TaNb3Ru6 (Amm2)

TaNb3Ru6 was modelled from Ta2Ru3 (I4/mmm; itself a constructed crystal) by replacing 75% of the Ta by Nb in an ordered pattern.

r2SCAN: meta-GGA DFT, gave the structure
PBEsol: plane-wave DFT, relaxed for itself
PET-OMat-S: machine-learned potential, relaxed for itself

Computing times, on virtual CPUs of a shared AMD EPYC server
Method | k-points | One run
r2SCAN | 7×7×7 | 2 min on 1 CPU
PBEsol | 7×7×7 | 76 s on 1 CPU
PET-OMat-S | n/a | under 1 s on 1 CPU
One run is the wall time to compute the 10-atom cell from scratch, at fixed geometry with those k-points, plus any analysis of its bands, orbitals and charges, which differs between methods.

The density of states is a broadened average over interpolated bands, and can be 20% or more from the value at the Fermi level itself.

Orthorhombic, Amm2 (No. 38), with a = 4.490 Å, b = 4.490 Å, c = 15.503 Å
Ru 2a (0, 0, 0.0002), 2b (1/2, 0, 0.5000), 2a (0, 0, 0.1895), 2b (1/2, 0, 0.6893), 2b (1/2, 0, 0.3109), 2a (0, 0, 0.8118)
Nb 2a (0, 0, 0.3933), 2b (1/2, 0, 0.8930), 2a (0, 0, 0.6070)
Ta 2b (1/2, 0, 0.1048)

Property | r2SCAN | PBEsol | PET-OMat-S
Formation energy (eV/atom) | −0.214 | −0.126 | −0.125
Volume per atom (Å³) | 15.63 | 15.33 | 15.95
Bulk modulus (GPa) | n/a | 249 | 218
Density of states within 0.4 eV of E_F (states/eV per atom) | 0.63 | 0.74 | n/a
Shear modulus (GPa) | n/a | 71 | 65
Debye temperature from elasticity (K) | n/a | 335 | 323

It has no band gap in r2SCAN, and the states at the Fermi level are mainly Ru d and Nb d.

At 0 K, r2SCAN finds no imaginary vibration at the zone centre.